Relaxed structures from a DFT study of H at the (10-12)[1-210] symmetric tilt grain boundary in hcp Ru

They can include metastable forms and reference structures, such as a clean host or a free molecule. Learned potentials proposed many of the starting structures, and made any amorphous part.

A slab (1 H and 128 Ru atoms), relaxed in r2SCAN with the first 24 atoms held:
129
Lattice="5.4082 6.3328 0 -5.4082 6.3328 0 0 0 37.48" pbc="T T F"
Ru -1.355 2.979 18.369
Ru 1.349 2.979 18.369
Ru -1.355 9.312 18.369
Ru 1.349 9.312 18.369
Ru -4.059 5.704 19.002
Ru -1.355 5.704 19.002
Ru 1.349 5.704 19.002
Ru 4.053 5.704 19.002
Ru -0.003 1.263 20.306
Ru -2.707 3.853 20.322
Ru -0.003 3.853 20.322
Ru 2.701 3.853 20.322
Ru -2.707 7.596 20.306
Ru -0.003 7.596 20.306
Ru 2.701 7.596 20.306
Ru -0.003 10.186 20.322
Ru -4.059 5.711 21.623
Ru -1.355 5.711 21.623
Ru 1.349 5.712 21.623
Ru 4.053 5.711 21.623
Ru -1.355 2.977 22.276
Ru 1.349 2.977 22.276
Ru -1.355 9.31 22.276
Ru 1.349 9.31 22.276
H -0.002 6.623 5.38
Ru -4.048 6.779 6.497
Ru -1.412 6.773 6.46
Ru 1.409 6.774 6.46
Ru 4.046 6.777 6.496
Ru -2.704 8.766 7.446
Ru 2.706 8.764 7.446
Ru 0 2.432 7.45
Ru 0 8.782 7.458
Ru -2.703 5.087 7.915
Ru -0.001 5.077 7.93
Ru 2.699 5.087 7.915
Ru -0.001 11.416 7.923
Ru -4.055 7.07 8.955
Ru -1.356 7.074 8.953
Ru 1.354 7.075 8.953
Ru 4.053 7.069 8.955
Ru -1.352 3.335 9.513
Ru 1.351 3.334 9.512
Ru -1.355 9.663 9.514
Ru 1.353 9.663 9.514
Ru -0.001 5.327 10.541
Ru -0.001 11.658 10.548
Ru -2.706 5.326 10.551
Ru 2.704 5.326 10.551
Ru -0.001 1.595 11.078
Ru -2.703 7.925 11.074
Ru -0.001 7.923 11.074
Ru 2.7 7.925 11.074
Ru -1.353 3.611 12.139
Ru 1.35 3.611 12.139
Ru -1.353 9.944 12.139
Ru 1.35 9.944 12.139
Ru -4.058 6.196 12.647
Ru -1.354 6.195 12.646
Ru 1.35 6.195 12.646
Ru 4.054 6.196 12.647
Ru -0.002 1.871 13.701
Ru -2.706 8.205 13.702
Ru -0.002 8.204 13.701
Ru 2.702 8.205 13.702
Ru -2.706 4.465 14.234
Ru -0.002 4.467 14.235
Ru 2.702 4.465 14.234
Ru -0.002 10.801 14.237
Ru -4.058 6.481 15.286
Ru -1.354 6.482 15.286
Ru 1.349 6.482 15.286
Ru 4.053 6.481 15.286
Ru -1.354 2.738 15.786
Ru 1.35 2.738 15.786
Ru -1.355 9.071 15.786
Ru 1.35 9.071 15.786
Ru -2.706 4.729 16.862
Ru -0.002 4.729 16.862
Ru 2.702 4.729 16.862
Ru -0.002 11.06 16.862
Ru -0.003 0.98 17.398
Ru -2.707 7.313 17.398
Ru -0.003 7.313 17.398
Ru 2.701 7.313 17.398
Ru -0.003 0.98 23.232
Ru -2.707 7.313 23.232
Ru -0.003 7.313 23.232
Ru 2.701 7.313 23.232
Ru -2.706 4.73 23.767
Ru -0.002 4.73 23.767
Ru 2.702 4.73 23.767
Ru -0.002 11.063 23.767
Ru -1.354 2.742 24.86
Ru 1.35 2.742 24.86
Ru -1.354 9.075 24.86
Ru 1.35 9.075 24.86
Ru -4.058 6.49 25.331
Ru -1.354 6.49 25.331
Ru 1.35 6.49 25.331
Ru 4.054 6.49 25.331
Ru -2.707 4.472 26.396
Ru -0.002 4.472 26.396
Ru 2.702 4.472 26.396
Ru -0.002 10.805 26.396
Ru -0.002 1.861 26.943
Ru -2.706 8.194 26.943
Ru -0.002 8.194 26.943
Ru 2.702 8.194 26.943
Ru -4.057 6.204 27.969
Ru -1.353 6.204 27.969
Ru 1.351 6.204 27.969
Ru 4.055 6.204 27.969
Ru -1.355 3.608 28.525
Ru 1.349 3.608 28.525
Ru -1.355 9.941 28.525
Ru 1.349 9.941 28.525
Ru -0.002 1.622 29.576
Ru -2.706 7.955 29.576
Ru -0.002 7.955 29.576
Ru 2.702 7.955 29.576
Ru -2.705 5.313 30.031
Ru -0.001 5.313 30.031
Ru 2.703 5.313 30.031
Ru -0.001 11.646 30.031
Ru -1.354 3.325 30.985
Ru 1.35 3.325 30.985
Ru -1.354 9.658 30.985
Ru 1.35 9.658 30.985

A slab (1 H and 128 Ru atoms), relaxed in r2SCAN with the first 24 atoms held:
129
Lattice="5.4082 6.3328 0 -5.4082 6.3328 0 0 0 37.48" pbc="T T F"
Ru -1.355 2.979 18.369
Ru 1.349 2.979 18.369
Ru -1.355 9.312 18.369
Ru 1.349 9.312 18.369
Ru -4.059 5.704 19.002
Ru -1.355 5.704 19.002
Ru 1.349 5.704 19.002
Ru 4.053 5.704 19.002
Ru -0.003 1.263 20.306
Ru -2.707 3.853 20.322
Ru -0.003 3.853 20.322
Ru 2.701 3.853 20.322
Ru -2.707 7.596 20.306
Ru -0.003 7.596 20.306
Ru 2.701 7.596 20.306
Ru -0.003 10.186 20.322
Ru -4.059 5.711 21.623
Ru -1.355 5.711 21.623
Ru 1.349 5.712 21.623
Ru 4.053 5.711 21.623
Ru -1.355 2.977 22.276
Ru 1.349 2.977 22.276
Ru -1.355 9.31 22.276
Ru 1.349 9.31 22.276
H 1.35 2.33 6.123
Ru -4.06 6.765 6.485
Ru -1.34 6.763 6.493
Ru 1.348 6.781 6.488
Ru 4.036 6.764 6.492
Ru -0.005 2.45 7.437
Ru -2.703 8.783 7.437
Ru -0.003 8.763 7.448
Ru 2.702 8.763 7.448
Ru -2.711 5.07 7.915
Ru -0.012 5.095 7.918
Ru 2.709 5.095 7.916
Ru 0.001 11.402 7.915
Ru -4.06 7.069 8.943
Ru -1.354 7.066 8.955
Ru 1.348 7.068 8.951
Ru 4.051 7.066 8.954
Ru -1.354 3.327 9.515
Ru 1.349 3.324 9.518
Ru -1.356 9.66 9.515
Ru 1.349 9.663 9.517
Ru -2.708 5.328 10.547
Ru -0.004 5.325 10.546
Ru 2.702 5.324 10.546
Ru -0.002 11.661 10.547
Ru -0.001 1.593 11.072
Ru -2.709 7.926 11.072
Ru -0.002 7.927 11.077
Ru 2.7 7.927 11.076
Ru -1.355 3.61 12.141
Ru 1.349 3.611 12.139
Ru -1.356 9.943 12.14
Ru 1.349 9.945 12.14
Ru -4.059 6.192 12.647
Ru -1.356 6.194 12.645
Ru 1.349 6.194 12.645
Ru 4.053 6.194 12.645
Ru -0.003 1.871 13.699
Ru -2.707 8.204 13.699
Ru -0.004 8.203 13.7
Ru 2.701 8.203 13.701
Ru -2.708 4.465 14.235
Ru -0.003 4.466 14.236
Ru 2.701 4.466 14.236
Ru -0.003 10.798 14.235
Ru -4.06 6.481 15.286
Ru -1.356 6.481 15.286
Ru 1.349 6.48 15.286
Ru 4.053 6.481 15.285
Ru -1.355 2.737 15.786
Ru 1.349 2.738 15.787
Ru -1.355 9.07 15.786
Ru 1.349 9.07 15.787
Ru -2.707 4.729 16.863
Ru -0.003 4.729 16.863
Ru 2.702 4.729 16.863
Ru -0.002 11.062 16.863
Ru -0.003 0.98 17.398
Ru -2.707 7.313 17.398
Ru -0.003 7.313 17.398
Ru 2.701 7.313 17.398
Ru -0.003 0.98 23.232
Ru -2.707 7.313 23.232
Ru -0.003 7.313 23.232
Ru 2.701 7.313 23.232
Ru -2.706 4.73 23.767
Ru -0.002 4.729 23.767
Ru 2.702 4.73 23.767
Ru -0.002 11.062 23.767
Ru -1.355 2.742 24.86
Ru 1.35 2.742 24.86
Ru -1.355 9.074 24.86
Ru 1.35 9.074 24.86
Ru -4.058 6.489 25.331
Ru -1.354 6.489 25.331
Ru 1.35 6.489 25.331
Ru 4.054 6.489 25.331
Ru -2.707 4.471 26.397
Ru -0.003 4.471 26.397
Ru 2.702 4.471 26.397
Ru -0.003 10.804 26.397
Ru -0.002 1.859 26.943
Ru -2.706 8.192 26.943
Ru -0.002 8.192 26.943
Ru 2.702 8.192 26.943
Ru -4.058 6.203 27.969
Ru -1.354 6.203 27.969
Ru 1.351 6.203 27.969
Ru 4.055 6.203 27.969
Ru -1.355 3.607 28.526
Ru 1.349 3.607 28.526
Ru -1.355 9.939 28.526
Ru 1.349 9.939 28.526
Ru -0.002 1.62 29.577
Ru -2.706 7.953 29.577
Ru -0.002 7.953 29.577
Ru 2.702 7.953 29.577
Ru -2.705 5.311 30.032
Ru -0.001 5.311 30.032
Ru 2.703 5.311 30.032
Ru -0.001 11.644 30.032
Ru -1.354 3.323 30.986
Ru 1.35 3.323 30.986
Ru -1.354 9.656 30.986
Ru 1.35 9.656 30.986

A slab (1 H and 128 Ru atoms), relaxed in r2SCAN with the first 24 atoms held:
129
Lattice="5.4082 6.3328 0 -5.4082 6.3328 0 0 0 37.48" pbc="T T F"
Ru -1.355 2.979 18.369
Ru 1.349 2.979 18.369
Ru -1.355 9.312 18.369
Ru 1.349 9.312 18.369
Ru -4.059 5.704 19.002
Ru -1.355 5.704 19.002
Ru 1.349 5.704 19.002
Ru 4.053 5.704 19.002
Ru -0.003 1.263 20.306
Ru -2.707 3.853 20.322
Ru -0.003 3.853 20.322
Ru 2.701 3.853 20.322
Ru -2.707 7.596 20.306
Ru -0.003 7.596 20.306
Ru 2.701 7.596 20.306
Ru -0.003 10.186 20.322
Ru -4.059 5.711 21.623
Ru -1.355 5.711 21.623
Ru 1.349 5.712 21.623
Ru 4.053 5.711 21.623
Ru -1.355 2.977 22.276
Ru 1.349 2.977 22.276
Ru -1.355 9.31 22.276
Ru 1.349 9.31 22.276
Ru -4.058 6.783 6.491
Ru -1.354 6.783 6.491
Ru 1.35 6.783 6.492
Ru 4.054 6.783 6.492
Ru 0 2.437 7.447
Ru -2.704 8.77 7.446
Ru 0 8.77 7.447
Ru 2.704 8.77 7.447
Ru -2.706 5.084 7.915
Ru -0.001 5.084 7.915
Ru 2.703 5.084 7.915
Ru -0.001 11.417 7.915
Ru -4.058 7.07 8.951
Ru -1.354 7.07 8.951
Ru 1.351 7.07 8.951
Ru 4.054 7.07 8.951
Ru -1.353 3.333 9.515
Ru 1.351 3.333 9.515
Ru -1.353 9.666 9.515
Ru 1.351 9.666 9.515
Ru -2.706 5.328 10.546
Ru -0.001 5.328 10.546
Ru 2.703 5.328 10.546
Ru -0.001 11.661 10.546
Ru -0.001 1.597 11.075
Ru -2.705 7.929 11.075
Ru -0.001 7.929 11.075
Ru 2.703 7.929 11.075
Ru -1.354 3.614 12.141
Ru 1.35 3.614 12.141
Ru -1.354 9.947 12.141
Ru 1.35 9.947 12.141
Ru -4.058 6.196 12.646
Ru -1.354 6.196 12.645
Ru 1.35 6.196 12.646
Ru 4.054 6.196 12.646
Ru -0.002 1.872 13.7
Ru -2.706 8.205 13.7
Ru -0.002 8.205 13.7
Ru 2.702 8.205 13.7
Ru -2.706 4.467 14.235
Ru -0.002 4.467 14.235
Ru 2.702 4.467 14.235
Ru -0.002 10.8 14.235
Ru -4.059 6.483 15.286
Ru -1.355 6.483 15.286
Ru 1.349 6.483 15.286
Ru 4.053 6.483 15.286
Ru -1.355 2.739 15.786
Ru 1.349 2.739 15.787
Ru -1.355 9.072 15.787
Ru 1.35 9.072 15.787
Ru -2.706 4.729 16.862
Ru -0.002 4.73 16.863
Ru 2.702 4.73 16.863
Ru -0.002 11.062 16.862
Ru -0.003 0.981 17.398
Ru -2.707 7.313 17.398
Ru -0.003 7.313 17.398
Ru 2.701 7.313 17.398
Ru -0.003 0.981 23.232
Ru -2.707 7.314 23.232
Ru -0.003 7.314 23.231
Ru 2.701 7.314 23.231
Ru -2.706 4.731 23.766
Ru -0.002 4.731 23.768
Ru 2.702 4.731 23.768
Ru -0.003 11.064 23.767
Ru -1.354 2.742 24.86
Ru 1.35 2.741 24.859
Ru -1.355 9.075 24.86
Ru 1.35 9.075 24.86
Ru -4.058 6.491 25.331
Ru -1.354 6.49 25.33
Ru 1.35 6.49 25.332
Ru 4.054 6.49 25.331
Ru -2.708 4.472 26.395
Ru -0.001 4.471 26.399
Ru 2.7 4.471 26.399
Ru -0.001 10.805 26.395
Ru 0 1.864 26.942
Ru -2.707 8.197 26.942
Ru -0.002 8.194 26.942
Ru 2.703 8.193 26.943
Ru -4.057 6.204 27.966
Ru -1.352 6.201 27.969
Ru 1.35 6.198 27.965
Ru 4.054 6.201 27.969
Ru -1.356 3.607 28.523
Ru 1.349 3.611 28.533
Ru -1.353 9.94 28.522
Ru 1.349 9.942 28.526
Ru 0.002 1.611 29.577
Ru -2.71 7.944 29.578
Ru -0.01 7.969 29.575
Ru 2.71 7.969 29.577
Ru -2.705 5.31 30.03
Ru -0.004 5.33 30.04
Ru 2.707 5.33 30.039
Ru -0.001 11.642 30.03
Ru -1.37 3.31 30.984
Ru 1.349 3.313 30.993
Ru -1.337 9.643 30.984
Ru 1.35 9.66 30.989
H 1.35 5.204 31.36

A slab (1 H and 128 Ru atoms), relaxed in r2SCAN with the first 24 atoms held:
129
Lattice="5.4082 6.3328 0 -5.4082 6.3328 0 0 0 37.48" pbc="T T F"
Ru -1.355 2.979 18.369
Ru 1.349 2.979 18.369
Ru -1.355 9.312 18.369
Ru 1.349 9.312 18.369
Ru -4.059 5.704 19.002
Ru -1.355 5.704 19.002
Ru 1.349 5.704 19.002
Ru 4.053 5.704 19.002
Ru -0.003 1.263 20.306
Ru -2.707 3.853 20.322
Ru -0.003 3.853 20.322
Ru 2.701 3.853 20.322
Ru -2.707 7.596 20.306
Ru -0.003 7.596 20.306
Ru 2.701 7.596 20.306
Ru -0.003 10.186 20.322
Ru -4.059 5.711 21.623
Ru -1.355 5.711 21.623
Ru 1.349 5.712 21.623
Ru 4.053 5.711 21.623
Ru -1.355 2.977 22.276
Ru 1.349 2.977 22.276
Ru -1.355 9.31 22.276
Ru 1.349 9.31 22.276
H -0.007 3.976 6.5
Ru -4.058 6.765 6.494
Ru -1.373 6.788 6.479
Ru 1.365 6.788 6.479
Ru 4.05 6.765 6.494
Ru -0.002 2.422 7.43
Ru -2.695 8.755 7.446
Ru -0.003 8.759 7.448
Ru 2.69 8.756 7.445
Ru -2.72 5.075 7.916
Ru -0.004 5.078 7.886
Ru 2.712 5.075 7.915
Ru -0.004 11.407 7.923
Ru -1.362 7.059 8.945
Ru 1.354 7.058 8.945
Ru -4.053 7.052 8.955
Ru 4.046 7.053 8.954
Ru -1.35 3.323 9.514
Ru 1.344 3.323 9.515
Ru -1.353 9.653 9.518
Ru 1.347 9.654 9.518
Ru -2.705 5.316 10.551
Ru -0.003 5.32 10.56
Ru 2.698 5.316 10.55
Ru -0.004 11.652 10.55
Ru -0.003 1.584 11.069
Ru -2.707 7.92 11.075
Ru -0.003 7.914 11.072
Ru 2.7 7.92 11.074
Ru -1.355 3.603 12.14
Ru 1.348 3.603 12.14
Ru -1.355 9.935 12.143
Ru 1.347 9.936 12.143
Ru -4.059 6.186 12.647
Ru -1.356 6.187 12.647
Ru 1.349 6.187 12.647
Ru 4.052 6.186 12.647
Ru -0.004 1.864 13.7
Ru -2.707 8.197 13.7
Ru -0.003 8.198 13.701
Ru 2.7 8.197 13.7
Ru -2.708 4.46 14.236
Ru -0.003 4.459 14.235
Ru 2.701 4.46 14.236
Ru -0.004 10.794 14.236
Ru -4.06 6.477 15.286
Ru -1.356 6.476 15.287
Ru 1.348 6.476 15.287
Ru 4.052 6.477 15.286
Ru -1.355 2.734 15.786
Ru 1.348 2.734 15.786
Ru -1.355 9.067 15.787
Ru 1.349 9.067 15.787
Ru -2.707 4.726 16.863
Ru -0.003 4.726 16.862
Ru 2.702 4.726 16.863
Ru -0.002 11.059 16.863
Ru -0.003 0.978 17.397
Ru -2.707 7.311 17.398
Ru -0.003 7.311 17.398
Ru 2.701 7.311 17.398
Ru -0.003 0.979 23.232
Ru -2.707 7.312 23.232
Ru -0.003 7.312 23.232
Ru 2.701 7.312 23.232
Ru -2.706 4.728 23.767
Ru -0.002 4.728 23.767
Ru 2.702 4.728 23.767
Ru -0.002 11.061 23.767
Ru -1.355 2.739 24.86
Ru 1.349 2.739 24.86
Ru -1.355 9.072 24.86
Ru 1.349 9.072 24.86
Ru -4.059 6.487 25.33
Ru -1.354 6.487 25.331
Ru 1.35 6.487 25.33
Ru 4.054 6.487 25.33
Ru -2.707 4.468 26.396
Ru -0.003 4.468 26.396
Ru 2.701 4.468 26.396
Ru -0.003 10.8 26.396
Ru -0.002 1.856 26.942
Ru -2.706 8.189 26.942
Ru -0.002 8.189 26.942
Ru 2.702 8.189 26.942
Ru -4.058 6.199 27.968
Ru -1.354 6.199 27.968
Ru 1.35 6.199 27.968
Ru 4.055 6.199 27.969
Ru -1.355 3.602 28.525
Ru 1.349 3.602 28.525
Ru -1.355 9.935 28.525
Ru 1.349 9.935 28.525
Ru -0.003 1.616 29.576
Ru -2.707 7.949 29.576
Ru -0.003 7.949 29.576
Ru 2.701 7.949 29.576
Ru -2.706 5.306 30.031
Ru -0.001 5.306 30.031
Ru 2.703 5.306 30.031
Ru -0.001 11.639 30.031
Ru -1.355 3.318 30.985
Ru 1.349 3.318 30.985
Ru -1.355 9.651 30.985
Ru 1.349 9.651 30.985

A slab (1 H and 128 Ru atoms), relaxed in r2SCAN with the first 24 atoms held:
129
Lattice="5.4082 6.3328 0 -5.4082 6.3328 0 0 0 37.48" pbc="T T F"
Ru -1.355 2.979 18.369
Ru 1.349 2.979 18.369
Ru -1.355 9.312 18.369
Ru 1.349 9.312 18.369
Ru -4.059 5.704 19.002
Ru -1.355 5.704 19.002
Ru 1.349 5.704 19.002
Ru 4.053 5.704 19.002
Ru -0.003 1.263 20.306
Ru -2.707 3.853 20.322
Ru -0.003 3.853 20.322
Ru 2.701 3.853 20.322
Ru -2.707 7.596 20.306
Ru -0.003 7.596 20.306
Ru 2.701 7.596 20.306
Ru -0.003 10.186 20.322
Ru -4.059 5.711 21.623
Ru -1.355 5.711 21.623
Ru 1.349 5.712 21.623
Ru 4.053 5.711 21.623
Ru -1.355 2.977 22.276
Ru 1.349 2.977 22.276
Ru -1.355 9.31 22.276
Ru 1.349 9.31 22.276
Ru -4.059 6.779 6.489
Ru -1.363 6.798 6.484
Ru 1.35 6.817 6.481
Ru 4.063 6.798 6.484
H 1.349 4.885 6.616
Ru -0.009 2.422 7.449
Ru -2.696 8.755 7.45
Ru 0 8.789 7.446
Ru 2.703 8.789 7.446
Ru -2.703 5.088 7.911
Ru -0.018 5.065 7.894
Ru 2.718 5.065 7.894
Ru -0.004 11.421 7.911
Ru -1.356 7.077 8.95
Ru 1.35 7.075 8.945
Ru 4.057 7.077 8.949
Ru -4.058 7.067 8.952
Ru -1.35 3.338 9.518
Ru 1.351 3.336 9.526
Ru -1.357 9.671 9.518
Ru 1.351 9.667 9.514
Ru -2.705 5.33 10.546
Ru -0.003 11.663 10.546
Ru -0.002 5.331 10.553
Ru 2.703 5.331 10.553
Ru -0.001 1.598 11.075
Ru -2.706 7.93 11.075
Ru -0.002 7.926 11.072
Ru 2.702 7.926 11.072
Ru -1.356 3.615 12.141
Ru 1.35 3.615 12.141
Ru -1.353 9.947 12.141
Ru 1.35 9.945 12.139
Ru -4.058 6.196 12.646
Ru -1.354 6.197 12.646
Ru 1.35 6.197 12.647
Ru 4.053 6.197 12.646
Ru -0.003 1.872 13.699
Ru -2.706 8.205 13.699
Ru -0.002 8.206 13.699
Ru 2.701 8.206 13.699
Ru -2.707 4.468 14.236
Ru -0.002 4.467 14.236
Ru 2.702 4.467 14.236
Ru -0.002 10.801 14.236
Ru -4.059 6.483 15.286
Ru -1.354 6.484 15.286
Ru 1.349 6.483 15.286
Ru 4.053 6.484 15.286
Ru -1.355 2.739 15.786
Ru 1.349 2.739 15.786
Ru -1.355 9.072 15.786
Ru 1.349 9.073 15.787
Ru -2.706 4.73 16.863
Ru -0.002 4.73 16.862
Ru 2.702 4.73 16.862
Ru -0.002 11.063 16.863
Ru -0.003 0.98 17.397
Ru -2.707 7.313 17.397
Ru -0.003 7.313 17.398
Ru 2.701 7.314 17.398
Ru -0.003 0.98 23.232
Ru -2.707 7.313 23.232
Ru -0.003 7.313 23.232
Ru 2.701 7.313 23.232
Ru -2.706 4.73 23.767
Ru -0.002 4.73 23.767
Ru 2.702 4.73 23.767
Ru -0.002 11.063 23.767
Ru -1.354 2.742 24.86
Ru 1.35 2.742 24.86
Ru -1.354 9.075 24.86
Ru 1.35 9.075 24.86
Ru -4.058 6.49 25.331
Ru -1.354 6.49 25.331
Ru 1.35 6.49 25.331
Ru 4.054 6.49 25.331
Ru -2.707 4.472 26.397
Ru -0.002 4.472 26.397
Ru 2.702 4.472 26.397
Ru -0.002 10.804 26.397
Ru -0.002 1.86 26.943
Ru -2.706 8.193 26.943
Ru -0.002 8.193 26.943
Ru 2.702 8.193 26.943
Ru -4.057 6.204 27.969
Ru -1.353 6.204 27.969
Ru 1.351 6.204 27.969
Ru 4.055 6.204 27.969
Ru -1.355 3.608 28.526
Ru 1.349 3.607 28.526
Ru -1.355 9.94 28.526
Ru 1.349 9.94 28.526
Ru -0.002 1.621 29.577
Ru -2.706 7.954 29.577
Ru -0.002 7.954 29.577
Ru 2.702 7.954 29.577
Ru -2.705 5.312 30.032
Ru -0.001 5.312 30.032
Ru 2.703 5.312 30.032
Ru -0.001 11.645 30.032
Ru -1.354 3.325 30.986
Ru 1.35 3.325 30.986
Ru -1.354 9.657 30.986
Ru 1.35 9.657 30.986

A slab (1 H and 127 Ru atoms), relaxed in r2SCAN with the first 24 atoms held:
128
Lattice="5.4082 6.3328 0 -5.4082 6.3328 0 0 0 37.48" pbc="T T F"
Ru -1.355 2.979 18.369
Ru 1.349 2.979 18.369
Ru -1.355 9.312 18.369
Ru 1.349 9.312 18.369
Ru -4.059 5.704 19.002
Ru -1.355 5.704 19.002
Ru 1.349 5.704 19.002
Ru 4.053 5.704 19.002
Ru -0.003 1.263 20.306
Ru -2.707 3.853 20.322
Ru -0.003 3.853 20.322
Ru 2.701 3.853 20.322
Ru -2.707 7.596 20.306
Ru -0.003 7.596 20.306
Ru 2.701 7.596 20.306
Ru -0.003 10.186 20.322
Ru -4.059 5.711 21.623
Ru -1.355 5.711 21.623
Ru 1.349 5.712 21.623
Ru 4.053 5.711 21.623
Ru -1.355 2.977 22.276
Ru 1.349 2.977 22.276
Ru -1.355 9.31 22.276
Ru 1.349 9.31 22.276
Ru -4.055 6.787 6.492
Ru -1.351 6.787 6.492
Ru 1.354 6.787 6.492
Ru 4.058 6.787 6.492
Ru 0.003 2.44 7.447
Ru -2.701 8.773 7.447
Ru 0.003 8.773 7.447
Ru 2.707 8.773 7.447
Ru -2.702 5.087 7.915
Ru 0.002 5.087 7.915
Ru 2.706 5.087 7.915
Ru 0.002 11.42 7.915
Ru -4.054 7.073 8.951
Ru -1.35 7.073 8.951
Ru 1.354 7.073 8.951
Ru 4.058 7.073 8.951
Ru -1.35 3.337 9.515
Ru 1.354 3.337 9.515
Ru -1.35 9.669 9.515
Ru 1.354 9.669 9.515
Ru -2.703 5.331 10.546
Ru 0.002 5.331 10.546
Ru 2.706 5.331 10.546
Ru 0.002 11.664 10.546
Ru 0.002 1.599 11.075
Ru -2.703 7.932 11.075
Ru 0.002 7.932 11.075
Ru 2.706 7.932 11.075
Ru -1.351 3.616 12.141
Ru 1.353 3.616 12.141
Ru -1.351 9.949 12.141
Ru 1.353 9.949 12.141
Ru -4.056 6.198 12.646
Ru -1.351 6.198 12.646
Ru 1.352 6.198 12.645
Ru 4.057 6.198 12.645
Ru 0 1.874 13.7
Ru -2.704 8.207 13.7
Ru 0 8.207 13.7
Ru 2.704 8.207 13.7
Ru -2.704 4.469 14.235
Ru 0 4.469 14.235
Ru 2.704 4.469 14.235
Ru 0 10.802 14.235
Ru -4.058 6.484 15.286
Ru -1.353 6.484 15.286
Ru 1.351 6.484 15.286
Ru 4.055 6.484 15.286
Ru -1.353 2.74 15.787
Ru 1.351 2.74 15.787
Ru -1.353 9.073 15.787
Ru 1.351 9.073 15.787
Ru -2.705 4.73 16.863
Ru -0.001 4.73 16.863
Ru 2.703 4.731 16.863
Ru -0.001 11.064 16.863
Ru -0.002 0.981 17.398
Ru -2.707 7.314 17.398
Ru -0.002 7.314 17.398
Ru 2.701 7.314 17.398
Ru -0.003 0.983 23.229
Ru -2.708 7.315 23.235
Ru -0.002 7.315 23.233
Ru 2.703 7.314 23.23
Ru -2.705 4.735 23.759
Ru 0 4.735 23.76
Ru 2.703 4.732 23.762
Ru -0.001 11.065 23.764
Ru -1.352 2.743 24.859
Ru 1.349 2.747 24.858
Ru -1.35 9.078 24.86
Ru 1.351 9.076 24.86
Ru -4.057 6.484 25.345
Ru -1.352 6.486 25.328
Ru 1.354 6.481 25.345
Ru 4.055 6.494 25.34
Ru -2.709 4.472 26.385
Ru 0.003 4.468 26.385
Ru 2.714 4.466 26.402
Ru -0.01 10.806 26.401
Ru -0.001 1.861 26.931
Ru -2.699 8.204 26.931
Ru -0.004 8.196 26.945
Ru 2.71 8.197 26.931
Ru -4.05 6.221 27.994
Ru -1.358 6.221 27.958
Ru 1.347 6.217 27.993
Ru 4.054 6.2 27.983
Ru -1.35 3.613 28.507
Ru 1.36 3.613 28.517
Ru 1.347 9.951 28.502
Ru -1.348 9.977 28.58
Ru 0.016 7.937 29.531
Ru -0.013 1.626 29.556
Ru -2.702 7.918 29.578
Ru 2.716 7.958 29.562
Ru -2.675 5.306 30.021
Ru -0.028 5.33 30.017
Ru 2.677 5.327 29.999
Ru 0.027 11.649 30.002
Ru -1.341 3.328 30.96
Ru 1.313 3.315 30.976
Ru 1.391 9.675 30.966
H -2.704 8.505 31.255
